Relaxed structures from a DFT study of O on C's site next to a vacancy of C in SiC (P63mc)

They can include metastable forms and reference structures, such as a clean host or a free molecule. Learned potentials proposed many of the starting structures, and made any amorphous part.

A periodic cell (C198OSi200), relaxed in HSE06:
399
Lattice="15.3642 0 0 -7.6821 13.3058 0 0 0 20.1129" pbc="T T T"
Si 3.068 0.004 -0.002
Si 9.216 0.001 -0.002
Si 10.756 2.656 -0.001
Si -3.032 5.302 0.015
Si 6.14 5.324 -0.002
Si 9.232 5.316 0.003
Si -4.586 7.97 0.008
Si -1.498 7.958 0.015
Si 7.694 7.978 0
Si -6.135 10.638 0
Si -3.061 10.636 0.003
Si 0.005 10.647 -0.001
C 3.051 0.035 1.889
C 6.13 0.017 1.884
C 9.209 0.006 1.886
C 13.784 2.58 1.877
C 1.439 2.746 1.857
C 4.566 2.686 1.88
C 7.66 2.667 1.884
C 10.744 2.653 1.887
C -2.996 5.29 1.903
C 6.105 5.324 1.889
C 9.229 5.315 1.891
C 2.951 5.365 1.857
C -1.47 7.933 1.903
C -4.575 7.964 1.895
C 4.619 7.993 1.885
C 7.695 7.977 1.888
C 1.585 8.062 1.877
C -6.134 10.637 1.888
C -3.061 10.64 1.891
C 6.151 10.642 1.886
C 0.001 10.659 1.887
C 3.082 10.665 1.884
C 4.596 13.288 1.884
C 7.679 13.293 1.885
Si 0.888 4.81 2.022
Si 12.269 1.745 2.509
Si -0.012 1.775 2.486
Si 6.11 1.795 2.506
Si 9.201 1.78 2.511
Si 2.99 1.859 2.485
Si -1.429 4.32 2.539
Si 7.661 4.439 2.508
Si 10.787 4.425 2.515
Si 4.495 4.465 2.485
Si -3.021 7.066 2.52
Si 0.154 7.061 2.539
Si 3.066 7.106 2.486
Si 6.144 7.1 2.506
Si 9.236 7.09 2.513
Si -4.595 9.746 2.513
Si -1.511 9.736 2.515
Si 1.55 9.792 2.509
Si 4.61 9.763 2.508
Si 7.689 9.754 2.511
Si -6.149 12.419 2.506
Si -3.086 12.435 2.508
Si -0.014 12.431 2.511
Si 3.067 12.423 2.511
Si 6.142 12.416 2.508
C 0.001 1.809 4.403
C 3.034 1.827 4.397
C 6.124 1.787 4.402
C 9.206 1.78 4.406
C 12.283 1.77 4.408
C 4.545 4.443 4.397
C 7.661 4.439 4.403
C 10.759 4.433 4.409
C -3.059 7.088 4.416
C 3.043 7.079 4.403
C 6.138 7.1 4.403
C 9.221 7.096 4.407
C -4.607 9.756 4.407
C -1.532 9.756 4.409
C 1.536 9.767 4.408
C 4.601 9.756 4.405
C 7.681 9.758 4.405
C -6.152 12.424 4.403
C -3.087 12.435 4.403
C -0.011 12.427 4.406
C 3.066 12.423 4.407
C 6.143 12.427 4.405
C -1.52 4.415 4.453
C 0.026 7.093 4.452
O 1.524 4.443 4.724
Si -0.001 0.006 5.026
Si 3.055 0.016 5.019
Si 6.135 0.01 5.024
Si 9.21 0.005 5.026
Si 12.284 0 5.029
Si 4.592 2.671 5.024
Si 7.668 2.666 5.024
Si 10.748 2.66 5.028
Si 13.81 2.651 5.048
Si 6.123 5.33 5.019
Si 9.213 5.323 5.023
Si 12.292 5.318 5.042
Si -4.603 7.98 5.026
Si -1.532 7.985 5.042
Si 1.536 8.005 5.048
Si 4.603 7.982 5.026
Si 7.682 7.984 5.024
Si -6.146 10.645 5.024
Si -3.076 10.65 5.023
Si 6.145 10.645 5.025
Si -0.002 10.652 5.028
Si 3.07 10.651 5.029
Si 1.517 2.636 5.074
Si -0.043 5.347 5.081
Si 3.084 5.352 5.074
C 3.066 0.01 6.907
C 6.139 0.006 6.911
C 9.213 0.003 6.913
C 12.287 0 6.916
C 15.36 0.003 6.913
C 1.525 2.669 6.928
C 4.599 2.667 6.911
C 7.674 2.664 6.911
C 10.749 2.662 6.915
C 13.82 2.655 6.93
C -0.005 5.325 6.938
C 3.061 5.328 6.928
C 6.134 5.324 6.907
C 9.213 5.322 6.911
C 12.286 5.324 6.926
C -4.61 7.984 6.914
C -1.54 7.988 6.926
C 1.538 7.994 6.93
C 4.605 7.986 6.913
C 7.68 7.984 6.911
C -6.147 10.647 6.911
C -3.075 10.65 6.911
C 3.071 10.649 6.916
C 6.143 10.646 6.911
C -0.003 10.65 6.915
Si 4.605 0.89 7.541
Si 7.677 0.89 7.542
Si 10.75 0.888 7.544
Si 9.212 3.549 7.542
Si 6.141 3.551 7.541
Si 7.678 6.21 7.538
Si 10.748 6.212 7.546
Si -3.078 8.876 7.546
Si 6.145 8.873 7.54
Si 9.217 8.871 7.54
Si -4.612 11.535 7.538
Si -1.54 11.537 7.542
Si 1.533 11.536 7.544
Si 4.607 11.533 7.544
Si 7.68 11.531 7.54
Si 1.53 0.881 7.551
Si 13.821 0.882 7.551
Si -0.018 3.547 7.564
Si 3.072 3.549 7.557
Si 12.282 3.548 7.551
Si -1.551 6.218 7.56
Si 1.529 6.226 7.564
Si 4.611 6.218 7.551
Si -0.004 8.879 7.551
Si 3.074 8.879 7.551
C 1.534 0.888 9.436
C 4.606 0.89 9.432
C 7.679 0.889 9.433
C 10.752 0.888 9.435
C 13.826 0.885 9.439
C -0.004 3.549 9.444
C 9.215 3.549 9.433
C 12.287 3.549 9.439
C 3.069 3.551 9.438
C 6.142 3.55 9.432
C -1.54 6.212 9.444
C 1.534 6.213 9.445
C 4.607 6.211 9.436
C 7.679 6.21 9.43
C 10.751 6.211 9.437
C -3.076 8.874 9.437
C -0.002 8.874 9.439
C 3.074 8.874 9.439
C 6.145 8.871 9.432
C 9.217 8.871 9.432
C -4.611 11.534 9.43
C -1.539 11.535 9.433
C 1.535 11.534 9.435
C 4.609 11.532 9.434
C 7.681 11.532 9.432
Si 3.072 0 10.056
Si 6.143 0.002 10.056
Si 9.216 0.002 10.056
Si 12.288 -0.001 10.058
Si 1.533 2.661 10.061
Si 4.609 2.662 10.057
Si 7.679 2.662 10.056
Si 10.75 2.661 10.058
Si 13.822 2.659 10.061
Si -0.004 5.325 10.064
Si 3.072 5.325 10.061
Si 6.146 5.323 10.056
Si 9.215 5.323 10.057
Si 12.285 5.323 10.061
Si -1.54 7.988 10.061
Si 1.535 7.99 10.061
Si 4.61 7.987 10.059
Si 7.682 7.984 10.055
Si 10.753 7.985 10.059
Si -6.146 10.645 10.055
Si -3.075 10.647 10.057
Si -0.003 10.649 10.058
Si 3.072 10.648 10.058
Si 6.145 10.645 10.056
Si 7.679 13.303 10.059
C 6.144 0.001 11.941
C 9.217 0.001 11.941
C 1.537 2.66 11.941
C 4.61 2.661 11.938
C 7.681 2.662 11.941
C 10.752 2.662 11.941
C 13.826 2.66 11.942
C -3.074 5.323 11.943
C 0 5.323 11.943
C 3.075 5.323 11.941
C 6.148 5.323 11.939
C 9.219 5.323 11.942
C -4.609 7.983 11.944
C -1.537 7.985 11.943
C 1.537 7.986 11.942
C 4.612 7.984 11.941
C 7.684 7.983 11.94
C -6.144 10.644 11.94
C -3.073 10.645 11.942
C -0.002 10.647 11.941
C 3.074 10.647 11.94
C 6.147 10.644 11.94
C -7.681 13.303 11.941
C -4.609 13.304 11.939
C 4.608 13.304 11.94
Si -0.001 1.771 12.569
Si 3.075 1.772 12.568
Si 6.146 1.774 12.571
Si 9.217 1.775 12.572
Si 12.288 1.772 12.568
Si -1.538 4.435 12.57
Si 1.538 4.435 12.568
Si 4.613 4.435 12.568
Si 7.684 4.435 12.572
Si 10.755 4.435 12.574
Si -3.072 7.096 12.575
Si 0 7.098 12.57
Si 3.075 7.099 12.569
Si 6.148 7.097 12.571
Si 9.22 7.096 12.574
Si -4.608 9.757 12.574
Si -1.536 9.758 12.574
Si 1.537 9.762 12.568
Si 4.61 9.759 12.57
Si 7.684 9.757 12.571
Si -6.145 12.417 12.571
Si -3.072 12.418 12.572
Si -0.001 12.42 12.572
Si 3.072 12.42 12.571
Si 6.145 12.417 12.57
C 0.001 1.77 14.455
C 3.079 1.769 14.454
C 6.148 1.773 14.461
C 9.218 1.774 14.462
C 12.287 1.77 14.454
C -1.535 4.432 14.456
C 1.541 4.433 14.452
C 4.617 4.433 14.454
C 7.687 4.435 14.463
C 10.759 4.434 14.465
C -3.069 7.094 14.465
C 0.004 7.097 14.456
C 3.077 7.098 14.455
C 6.15 7.096 14.461
C 9.223 7.095 14.465
C -4.606 9.754 14.465
C -1.534 9.755 14.465
C 1.538 9.764 14.454
C 4.612 9.758 14.46
C 7.686 9.756 14.463
C -6.143 12.415 14.461
C -3.07 12.415 14.463
C 0 12.419 14.462
C 3.073 12.419 14.46
C 6.147 12.417 14.46
Si 6.147 -0.001 15.085
Si 9.219 0 15.084
Si 1.542 2.656 15.071
Si 4.612 2.66 15.081
Si 7.683 2.661 15.085
Si 10.756 2.659 15.084
Si 13.824 2.655 15.07
Si -3.067 5.32 15.087
Si 0.004 5.32 15.072
Si 3.08 5.32 15.071
Si 6.15 5.321 15.083
Si 9.224 5.321 15.089
Si -4.603 7.98 15.091
Si -1.531 7.98 15.087
Si 1.54 7.991 15.07
Si 4.613 7.984 15.081
Si 7.687 7.982 15.087
Si -6.142 10.642 15.087
Si -3.069 10.641 15.089
Si 0.002 10.645 15.084
Si 3.075 10.646 15.081
Si 6.149 10.643 15.084
Si -7.68 13.303 15.081
Si -4.606 13.302 15.083
Si 4.609 13.304 15.081
C 13.82 2.649 16.944
C 1.545 2.651 16.945
C 0.012 5.315 16.948
C 3.086 5.32 16.945
C 1.543 7.997 16.944
C 6.146 0 16.97
C 9.219 0 16.969
C 4.61 2.661 16.965
C 7.683 2.661 16.97
C 10.756 2.658 16.969
C -3.06 5.317 16.974
C 6.153 5.322 16.967
C 9.228 5.321 16.976
C -4.598 7.977 16.978
C -1.525 7.975 16.974
C 4.616 7.984 16.964
C 7.69 7.98 16.973
C -6.139 10.639 16.973
C -3.066 10.638 16.976
C 0.003 10.645 16.969
C 3.077 10.647 16.965
C 6.151 10.642 16.968
C -7.679 13.3 16.964
C -4.605 13.3 16.967
C 4.609 13.302 16.965
Si 1.539 0.883 17.592
Si 4.609 0.888 17.598
Si 7.682 0.887 17.599
Si 10.757 0.884 17.598
Si 13.83 0.88 17.591
Si -0.001 3.526 17.553
Si 6.145 3.548 17.598
Si 9.221 3.545 17.601
Si 12.297 3.541 17.596
Si 3.069 3.55 17.588
Si -1.514 6.197 17.603
Si 1.555 6.222 17.553
Si 4.615 6.209 17.592
Si 7.689 6.206 17.603
Si 10.77 6.202 17.609
Si -3.059 8.862 17.609
Si 0.009 8.87 17.596
Si 3.08 8.873 17.591
Si 6.152 8.868 17.599
Si 9.229 8.865 17.605
Si -4.602 11.528 17.603
Si -1.533 11.531 17.601
Si 1.54 11.532 17.598
Si 4.614 11.529 17.596
Si 7.688 11.527 17.599
C -0.012 3.499 19.405
C 1.573 6.245 19.405
C 1.538 0.879 19.48
C 4.604 0.893 19.49
C 7.68 0.889 19.49
C 10.755 0.883 19.49
C 13.827 0.871 19.481
C 6.138 3.55 19.49
C 9.218 3.544 19.493
C 12.295 3.536 19.488
C 3.057 3.558 19.477
C -1.491 6.183 19.509
C 4.617 6.212 19.48
C 7.692 6.203 19.497
C 10.783 6.194 19.505
C -3.046 8.854 19.505
C 0.013 8.874 19.488
C 3.087 8.879 19.481
C 6.157 8.867 19.491
C 9.237 8.86 19.498
C -4.599 11.527 19.497
C -1.532 11.535 19.493
C 1.54 11.534 19.49
C 4.616 11.528 19.486
C 7.691 11.523 19.491
Si 0.093 5.269 20.026
Si 6.14 0.006 20.109
Si 13.829 2.643 20.099
Si 1.513 2.664 20.098
Si 4.588 2.673 20.104
Si 7.674 2.663 20.109
Si 3.059 5.341 20.098
Si 1.553 7.992 20.099
Si 4.616 7.983 20.107
Si 3.079 10.648 20.109
Si 6.152 10.641 20.11
Si -7.678 13.3 20.107
Si 4.609 13.299 20.109

A periodic cell (C198OSi200, charge +2), relaxed in DD-r2SCAN (15.1% exact exchange):
399
Lattice="15.3472 0 0 -7.6736 13.2911 0 0 0 20.0951" pbc="T T T"
Si 6.098 5.3 -0.001
Si 9.195 5.313 -0.002
Si 4.569 7.948 -0.001
Si 7.66 7.967 0.004
Si 10.737 7.973 -0.001
Si 6.129 10.623 -0.002
Si 9.204 10.629 -0.001
C 1.611 2.72 1.84
C 0.092 5.352 1.84
C 0.023 0.035 1.884
C 3.077 0.011 1.884
C 6.14 0.008 1.881
C 9.216 0.005 1.883
C 12.29 0.011 1.882
C -1.503 2.677 1.875
C 4.589 2.686 1.873
C 7.678 2.664 1.884
C 10.758 2.664 1.882
Si 1.878 4.629 1.896
C -3.028 5.32 1.884
C 6.093 5.32 1.902
C 9.208 5.319 1.888
C 1.551 7.948 1.873
C 4.584 7.934 1.902
C -4.6 7.975 1.886
C -1.522 7.976 1.884
C 7.668 7.972 1.893
C -6.137 10.637 1.886
C -3.064 10.636 1.885
C 0.007 10.63 1.881
C 3.076 10.634 1.884
C 6.141 10.632 1.888
Si 0.045 1.835 2.495
Si 3.077 1.781 2.501
Si 6.156 1.777 2.515
Si 9.222 1.777 2.512
Si 12.299 1.785 2.507
Si -1.458 4.439 2.495
Si 7.679 4.424 2.524
Si 10.766 4.432 2.511
Si -3.059 7.093 2.509
Si 0.011 7.091 2.501
Si 6.144 7.092 2.533
Si 9.213 7.092 2.516
Si -4.6 9.75 2.512
Si -1.53 9.749 2.511
Si 7.679 9.749 2.516
Si 1.547 9.76 2.515
Si 4.601 9.755 2.524
Si -6.13 12.413 2.509
Si -3.065 12.408 2.511
Si 0.011 12.412 2.513
Si 3.08 12.415 2.512
Si 6.151 12.424 2.511
Si 4.648 4.389 2.613
Si 3.056 7.147 2.613
C 0.036 1.826 4.396
C 3.065 1.816 4.402
C 6.141 1.78 4.404
C 9.218 1.779 4.402
C 12.297 1.784 4.399
C -1.47 4.435 4.396
C 7.673 4.434 4.41
C 10.765 4.435 4.401
C -3.056 7.092 4.401
C 0.035 7.063 4.402
C 6.141 7.09 4.419
C 9.215 7.092 4.406
C -1.523 9.744 4.402
C 1.543 9.745 4.404
C 4.607 9.745 4.41
C -4.597 9.751 4.402
C 7.68 9.752 4.406
C -6.13 12.415 4.401
C -3.066 12.417 4.402
C 0.007 12.41 4.402
C 3.08 12.41 4.402
C 6.153 12.422 4.401
C 4.584 4.429 4.459
C 3.058 7.073 4.459
O 1.556 4.443 4.714
Si 0.018 0.012 5.024
Si 3.071 0.003 5.03
Si 6.146 0.001 5.028
Si 9.217 0.005 5.027
Si 12.288 0.009 5.026
Si -1.524 2.665 5.03
Si 7.684 2.66 5.033
Si 10.755 2.663 5.026
Si -3.051 5.326 5.024
Si 9.223 5.323 5.029
Si -4.596 7.98 5.027
Si -1.531 7.975 5.03
Si 7.687 7.983 5.035
Si -6.131 10.638 5.027
Si -3.065 10.636 5.026
Si 0.004 10.639 5.028
Si 3.076 10.642 5.033
Si 6.152 10.643 5.029
Si 1.548 2.627 5.085
Si 4.618 2.642 5.059
Si -0.021 5.345 5.085
Si 3.099 5.334 5.109
Si 6.16 5.332 5.061
Si 1.527 7.995 5.059
Si 4.628 7.986 5.061
C 0.008 0.01 6.904
C 3.075 0.007 6.909
C 6.145 0.004 6.908
C 9.215 0.004 6.907
C 12.284 0.006 6.906
C -1.526 2.664 6.907
C 1.544 2.667 6.926
C 4.611 2.659 6.925
C 7.68 2.661 6.911
C 10.751 2.662 6.906
C -3.057 5.319 6.904
C 0.012 5.321 6.926
C 3.074 5.319 6.942
C 6.146 5.321 6.927
C 9.216 5.319 6.908
C -4.597 7.978 6.907
C -1.526 7.977 6.909
C 1.538 7.981 6.925
C 4.612 7.979 6.927
C 7.681 7.979 6.913
C -6.133 10.638 6.907
C -3.063 10.637 6.906
C 0.006 10.637 6.908
C 3.075 10.637 6.911
C 6.145 10.639 6.908
Si 4.613 0.881 7.55
Si 7.681 0.888 7.542
Si 10.749 0.89 7.54
Si 13.816 0.888 7.541
Si 9.217 3.547 7.541
Si 12.281 3.547 7.541
Si 7.688 6.209 7.55
Si 10.75 6.206 7.539
Si -3.066 8.866 7.54
Si 0 8.871 7.55
Si 6.152 8.87 7.55
Si 9.216 8.866 7.542
Si -4.598 11.52 7.54
Si -1.53 11.522 7.54
Si 1.54 11.525 7.542
Si 4.61 11.525 7.541
Si 7.68 11.523 7.539
Si 1.541 0.878 7.552
Si -0.003 3.543 7.559
Si 3.084 3.54 7.57
Si 6.152 3.545 7.553
Si -1.539 6.212 7.552
Si 1.538 6.218 7.57
Si 4.622 6.213 7.566
Si 3.076 8.873 7.553
C 1.538 0.888 9.43
C 4.608 0.886 9.431
C 7.677 0.888 9.428
C 10.747 0.889 9.426
C 13.816 0.888 9.425
C 0.003 3.547 9.433
C 3.074 3.546 9.44
C 6.144 3.546 9.433
C 9.213 3.547 9.427
C 12.281 3.547 9.425
C -1.532 6.205 9.43
C 1.538 6.206 9.44
C 4.609 6.205 9.44
C 7.679 6.206 9.432
C 10.747 6.205 9.425
C -3.066 8.863 9.425
C 0.002 8.864 9.431
C 3.073 8.864 9.433
C 6.144 8.864 9.432
C 9.212 8.863 9.428
C -4.601 11.521 9.425
C -1.532 11.521 9.425
C 1.538 11.522 9.428
C 4.608 11.522 9.427
C 7.677 11.522 9.425
Si -3.067 10.635 10.05
Si 0.001 0 10.051
Si 6.144 0 10.051
Si 9.212 0.003 10.051
Si 12.28 0.002 10.05
Si -1.536 2.658 10.052
Si 1.537 2.657 10.057
Si 4.612 2.656 10.057
Si 7.68 2.659 10.053
Si 10.746 2.66 10.05
Si -3.07 5.318 10.051
Si 0 5.319 10.057
Si 3.074 5.319 10.062
Si 6.147 5.318 10.058
Si 9.213 5.318 10.053
Si -4.601 7.977 10.051
Si -1.534 7.98 10.053
Si 1.537 7.983 10.057
Si 4.609 7.981 10.058
Si 7.679 7.978 10.056
Si -6.136 10.635 10.051
Si 0.002 10.638 10.051
Si 3.073 10.639 10.053
Si 6.142 10.637 10.053
Si -4.6 13.289 10.053
C 6.141 -0.001 11.93
C 9.21 0.001 11.932
C 12.279 0.001 11.931
C 1.534 2.656 11.931
C 4.607 2.657 11.933
C 7.677 2.66 11.932
C 10.744 2.659 11.931
C 13.811 2.658 11.929
C -0.002 5.317 11.931
C 3.07 5.317 11.934
C 6.141 5.318 11.935
C 9.208 5.318 11.934
C 12.275 5.318 11.93
C -4.605 7.975 11.932
C -1.536 7.977 11.931
C 1.535 7.978 11.933
C 4.606 7.976 11.935
C 7.674 7.975 11.936
C -6.139 10.633 11.932
C -3.07 10.633 11.931
C 0 10.635 11.93
C 3.072 10.635 11.932
C 6.14 10.633 11.934
C -4.604 13.289 11.931
C 7.673 13.289 11.93
Si -0.004 1.769 12.556
Si 3.07 1.769 12.557
Si 6.144 1.77 12.557
Si 9.21 1.773 12.561
Si 12.276 1.771 12.56
Si -1.54 4.429 12.556
Si 1.533 4.429 12.556
Si 4.607 4.43 12.559
Si 7.674 4.431 12.564
Si 10.741 4.431 12.562
Si -3.071 7.09 12.56
Si -0.003 7.091 12.557
Si 3.07 7.092 12.559
Si 6.14 7.09 12.565
Si 9.208 7.089 12.564
Si -4.604 9.747 12.561
Si -1.535 9.749 12.56
Si 4.605 9.748 12.564
Si 7.674 9.747 12.564
Si 1.535 9.753 12.557
Si -6.139 12.403 12.56
Si -3.068 12.404 12.56
Si 0.002 12.406 12.56
Si 3.07 12.407 12.561
Si 6.138 12.404 12.562
C -0.008 1.766 14.44
C 3.068 1.768 14.441
C 6.144 1.768 14.441
C 12.273 1.77 14.448
C -1.545 4.427 14.44
C 1.528 4.427 14.438
C 4.603 4.428 14.443
C -3.074 7.088 14.449
C -0.005 7.09 14.441
C 3.066 7.089 14.443
C -1.536 9.748 14.448
C 1.533 9.754 14.441
C -6.141 12.402 14.449
C -3.07 12.403 14.448
C 0 12.405 14.449
C 9.207 1.772 14.45
C 7.669 4.43 14.455
C 10.736 4.43 14.451
C 6.135 7.087 14.455
C 9.205 7.088 14.455
C -4.606 9.746 14.452
C 4.601 9.743 14.455
C 7.671 9.744 14.455
C 3.068 12.405 14.45
C 6.135 12.4 14.451
Si 1.526 2.65 15.047
Si 4.61 2.651 15.049
Si -0.011 5.313 15.047
Si 3.065 5.314 15.049
Si 1.531 7.984 15.049
Si 9.207 0 15.069
Si 7.673 2.656 15.068
Si 10.74 2.658 15.069
Si 13.807 2.655 15.062
Si 6.132 5.315 15.072
Si 9.203 5.316 15.074
Si 12.27 5.315 15.065
Si -1.539 7.976 15.064
Si 4.599 7.97 15.072
Si 7.67 7.973 15.076
Si 10.739 7.974 15.072
Si -3.071 10.632 15.069
Si -0.002 10.635 15.066
Si 3.067 10.634 15.068
Si 6.136 10.629 15.074
Si 9.206 10.63 15.072
Si -4.605 13.287 15.064
Si -1.534 13.289 15.066
Si 4.602 13.289 15.069
Si 7.669 13.286 15.065
C 1.521 2.644 16.924
C 4.613 2.646 16.924
C 13.806 2.655 16.947
C -0.02 5.313 16.924
C 3.052 5.307 16.929
C 12.266 5.315 16.95
C -1.54 7.977 16.949
C 1.528 7.989 16.924
C -4.606 13.286 16.949
C 7.666 13.282 16.95
C 9.207 0 16.955
C 7.671 2.656 16.955
C 10.739 2.657 16.955
C 6.122 5.314 16.965
C 9.197 5.316 16.962
C 4.593 7.962 16.965
C 7.664 7.97 16.964
C 10.737 7.973 16.959
C -3.072 10.631 16.956
C -0.003 10.635 16.953
C 3.066 10.633 16.955
C 6.132 10.624 16.962
C 9.203 10.629 16.959
C -1.535 13.288 16.953
C 4.601 13.289 16.955
Si 3.068 3.515 17.509
Si 1.508 6.216 17.509
Si 1.529 0.874 17.562
Si 4.603 0.881 17.57
Si 7.672 0.884 17.579
Si 10.741 0.885 17.58
Si 13.81 0.884 17.576
Si -0.004 3.542 17.553
Si 6.135 3.538 17.571
Si 9.205 3.543 17.581
Si 12.274 3.544 17.576
Si -1.549 6.204 17.562
Si 4.574 6.186 17.583
Si 7.659 6.198 17.589
Si 10.734 6.201 17.583
Si -3.075 8.86 17.581
Si -0.005 8.863 17.57
Si 3.062 8.861 17.571
Si 6.127 8.851 17.589
Si 9.201 8.857 17.586
Si -4.608 11.515 17.581
Si -1.537 11.518 17.579
Si 1.532 11.519 17.579
Si 4.601 11.517 17.581
Si 7.667 11.512 17.583
C 3.07 3.476 19.364
C 1.475 6.238 19.364
C 1.528 0.864 19.455
C 4.605 0.881 19.47
C 7.674 0.886 19.474
C 10.744 0.887 19.473
C 13.814 0.888 19.47
C 0.007 3.549 19.45
C 6.133 3.537 19.471
C 9.206 3.543 19.476
C 12.28 3.545 19.47
C -1.558 6.209 19.455
C 4.528 6.159 19.515
C 7.642 6.192 19.489
C 10.73 6.199 19.479
C 6.114 8.839 19.489
C -3.075 8.861 19.476
C -0.004 8.864 19.47
C 3.06 8.86 19.471
C 9.197 8.854 19.481
C -4.607 11.515 19.476
C -1.536 11.519 19.474
C 1.534 11.52 19.474
C 4.601 11.518 19.476
C 7.664 11.51 19.479
Si 1.544 2.634 20.029
Si 2.914 5.227 19.955
Si -0.017 5.337 20.029
Si 6.141 -0.001 20.086
Si 9.211 0.002 20.09
Si 12.28 0.003 20.089
Si -1.527 2.663 20.078
Si 4.599 2.656 20.056
Si 7.674 2.656 20.088
Si 10.746 2.659 20.089
Si 12.272 5.316 20.087
Si -1.539 7.977 20.085
Si 1.53 7.972 20.056
Si -3.071 10.633 20.092
Si 0 10.636 20.086
Si 3.068 10.635 20.088
Si -4.605 13.287 20.085
Si 7.67 13.287 20.087
